Relaxed point defects in GdThSb2 (R-3m)

Each is one defect in a periodic cell, named by the atoms that it adds and removes. Nearby atoms may have rearranged, and its site needn't be the most stable one. Unless it was free, the lattice is the bulk crystal's, which may come from another functional.

One Gd vacancy (Gd11Sb24Th12, net moment 7 μB), relaxed in r2SCAN+rVV10:
47
Lattice="6.6752 8.9925 7.2547 0 -2.5693 -14.5093 -6.6752 8.9925 7.2547" pbc="T T T"
Th 0 -0.023 -10.919
Sb -2.221 1.282 -9.025
Sb 2.221 1.282 -9.025
Gd 0 2.569 -7.252
Sb 0 -0.002 -5.486
Sb -2.221 3.845 -5.484
Sb 2.221 3.845 -5.484
Sb -4.478 7.692 -5.504
Sb 0 7.705 -5.49
Sb 4.478 7.692 -5.504
Th -4.467 5.148 -3.665
Th 4.467 5.148 -3.665
Th 0 5.136 -3.621
Th -2.231 8.991 -3.635
Th 2.231 8.991 -3.635
Sb 0 2.545 -1.754
Sb -2.232 6.417 -1.771
Sb 2.232 6.417 -1.771
Sb 0 10.274 -1.768
Gd -2.214 3.831 0.001
Gd 2.214 3.831 0.001
Gd -4.45 7.708 0
Gd 0 7.708 0
Gd 4.45 7.708 0
Gd -2.214 11.584 -0.001
Gd 2.214 11.584 -0.001
Sb 0 5.142 1.768
Sb -2.232 8.998 1.771
Sb 2.232 8.998 1.771
Sb 0 12.871 1.754
Th -2.231 6.424 3.635
Th 2.231 6.424 3.635
Th 0 10.28 3.621
Th -4.467 10.268 3.665
Th 4.467 10.268 3.665
Sb -4.478 7.724 5.504
Sb 0 7.711 5.49
Sb 4.478 7.724 5.504
Sb -2.221 11.571 5.484
Sb 2.221 11.571 5.484
Sb 0 15.418 5.486
Gd -2.249 8.993 7.255
Gd 2.249 8.993 7.255
Gd 0 12.846 7.252
Sb -2.221 14.134 9.025
Sb 2.221 14.134 9.025
Th 0 15.439 10.919

One Th vacancy (Gd12Sb24Th11), relaxed in r2SCAN+rVV10:
47
Lattice="6.6752 8.9925 7.2547 0 -2.5693 -14.5093 -6.6752 8.9925 7.2547" pbc="T T T"
Th 0 0.009 -10.884
Sb -2.226 1.279 -9.021
Sb 2.226 1.279 -9.021
Gd 0 2.552 -7.241
Sb 0 -0.037 -5.452
Sb -2.23 3.84 -5.477
Sb 2.23 3.84 -5.477
Sb -4.446 7.711 -5.479
Sb 0 7.695 -5.505
Sb 4.446 7.711 -5.479
Th -4.451 5.139 -3.627
Th 0 5.139 -3.627
Th 4.451 5.139 -3.627
Th -2.191 9.045 -3.63
Th 2.191 9.045 -3.63
Sb -2.23 6.438 -1.777
Sb 2.23 6.438 -1.777
Sb 0 10.315 -1.803
Sb 0 2.583 -1.75
Gd -2.244 3.87 0.015
Gd 2.244 3.87 0.015
Gd -4.472 7.694 0.032
Gd 0 7.725 -0.014
Gd 4.472 7.694 0.032
Gd -2.203 11.576 -0.032
Gd 2.203 11.576 -0.032
Sb 0 5.161 1.781
Sb -2.226 8.999 1.766
Sb 2.226 8.999 1.766
Sb 0 12.843 1.77
Th -2.288 6.423 3.627
Th 2.288 6.423 3.627
Th -4.484 10.225 3.63
Th 4.484 10.225 3.63
Th 0 10.269 3.629
Sb -4.492 7.688 5.45
Sb 4.492 7.688 5.45
Sb 0 7.685 5.473
Sb -2.229 11.559 5.479
Sb 2.229 11.559 5.479
Sb 0 15.419 5.484
Gd -2.244 8.977 7.239
Gd 2.244 8.977 7.239
Gd 0 12.869 7.279
Sb -2.184 14.151 9.059
Sb 2.184 14.151 9.059
Gd 0 17.963 14.485

One Sb vacancy (Gd12Sb23Th12), relaxed in r2SCAN+rVV10:
47
Lattice="6.6752 8.9925 7.2547 0 -2.5693 -14.5093 -6.6752 8.9925 7.2547" pbc="T T T"
Gd 0 -2.567 -14.504
Th 0 -0.074 -10.852
Sb -2.202 1.285 -9.006
Sb 2.202 1.285 -9.006
Gd 0 2.596 -7.222
Sb 0 -0.009 -5.497
Sb -4.45 7.714 -5.496
Sb 0 7.739 -5.503
Sb 4.45 7.714 -5.496
Sb -2.268 3.888 -5.448
Sb 2.268 3.888 -5.448
Th -4.509 5.178 -3.613
Th 0 5.178 -3.63
Th 4.509 5.178 -3.613
Th -2.245 9 -3.621
Th 2.245 9 -3.621
Sb 0 2.583 -1.779
Sb -2.244 6.418 -1.771
Sb 2.244 6.418 -1.771
Sb 0 10.257 -1.763
Gd -2.234 3.851 -0.001
Gd 2.234 3.851 -0.001
Gd -4.449 7.713 -0.016
Gd 0 7.664 0.003
Gd 4.449 7.713 -0.016
Gd -2.226 11.563 -0.008
Gd 2.226 11.563 -0.008
Sb 0 5.078 1.801
Sb -2.242 8.973 1.75
Sb 2.242 8.973 1.75
Sb 0 12.84 1.757
Th -2.234 6.4 3.628
Th 2.234 6.4 3.628
Th -4.45 10.278 3.627
Th 0 10.263 3.606
Th 4.45 10.278 3.627
Sb -4.449 7.71 5.485
Sb 0 7.707 5.482
Sb 4.449 7.71 5.485
Sb -2.214 11.575 5.465
Sb 2.214 11.575 5.465
Gd 0 12.836 7.241
Gd -2.233 9.008 7.251
Gd 2.233 9.008 7.251
Sb -2.208 14.136 8.998
Sb 2.208 14.136 8.998
Th 0 15.411 10.88
